Relaxed surfaces of MgNi2H3 (Cmce)

Miller indices refer to the conventional cell with roughly a = 4.5 Å, b = 8.7 Å, c = 4.6 Å. A slab's termination, or an adsorbate's site, needn't be the most stable one. Unless it was free, the lattice is the bulk crystal's, which may come from another functional.

A (001) slab (12 H, 4 Mg and 8 Ni atoms), relaxed in RPBE:
24
Lattice="4.5793 0 0 -2.2896 4.4595 0 0 0 23.7802" pbc="T T F"
H 0.746 2.536 7.512
H 0.003 0.068 7.675
Mg 2.136 0.017 8.221
Ni -0.102 1.503 8.535
Ni 2.014 3.091 8.457
H -1.163 2.601 9.377
H 1.156 2.065 9.585
Ni 2.523 1.567 10.489
Mg -2.149 4.429 10.744
Ni 0.2 2.769 10.872
H 0.095 4.427 10.899
H -0.919 1.968 11.893
H 1.371 1.968 11.887
Ni 2.49 2.769 12.908
H -2.194 4.427 12.881
Mg 0.141 4.429 13.036
Ni 0.234 1.567 13.292
H 3.446 2.065 14.196
H 1.127 2.601 14.403
Ni 2.187 1.503 15.245
Ni -0.276 3.091 15.323
Mg 4.426 0.017 15.559
H 2.292 0.068 16.105
H 3.035 2.536 16.268

A (001) slab with H added as an adsorbate (25 H, 8 Mg and 16 Ni atoms), relaxed in RPBE with the first 32 atoms held:
49
Lattice="2.2896 4.4595 0 -6.8689 4.4595 0 0 0 23.7802" pbc="T T F"
H -3.834 2.536 6.262
H 0.746 2.536 6.262
H 0.003 0.068 6.425
H -2.287 4.527 6.425
Mg -4.733 4.476 6.971
Mg -0.153 4.476 6.971
Ni -2.565 3.091 7.207
Ni -4.855 7.55 7.207
Ni -0.102 1.503 7.285
Ni -2.392 5.963 7.285
H -1.163 2.601 8.127
H -3.452 7.06 8.127
H -5.712 6.525 8.335
H -1.133 6.525 8.335
Ni -2.056 1.567 9.239
Ni -4.346 6.026 9.239
Mg -6.728 4.429 9.494
Mg -2.149 4.429 9.494
Ni 0.2 2.769 9.622
H -4.484 4.427 9.649
H 0.095 4.427 9.649
Ni -2.089 7.228 9.622
H -0.919 1.968 10.643
H -5.498 6.428 10.637
H -3.209 6.428 10.643
H -0.919 6.428 10.637
H -6.774 4.427 11.631
H -2.194 4.427 11.631
Ni -2.089 2.769 11.658
Ni -4.379 7.228 11.658
Mg -4.438 4.429 11.786
Mg 0.141 4.429 11.786
Ni 0.222 1.569 11.985
Ni -2.06 6.022 12.012
H -1.082 2.12 12.949
H 1.186 2.617 12.992
H -3.432 6.445 12.971
H -3.384 2.606 13.076
Ni -0.082 5.975 13.963
Ni -2.477 7.496 14.04
Ni -4.709 6.088 14.099
Ni -0.132 2.95 14.195
Mg -2.345 4.442 14.268
Mg -0.073 0.058 14.365
H -4.43 4.505 14.716
H 0.02 4.523 14.785
H -1.506 2.493 15.025
H -3.718 7.049 15.044
H 0.911 2.005 15.115
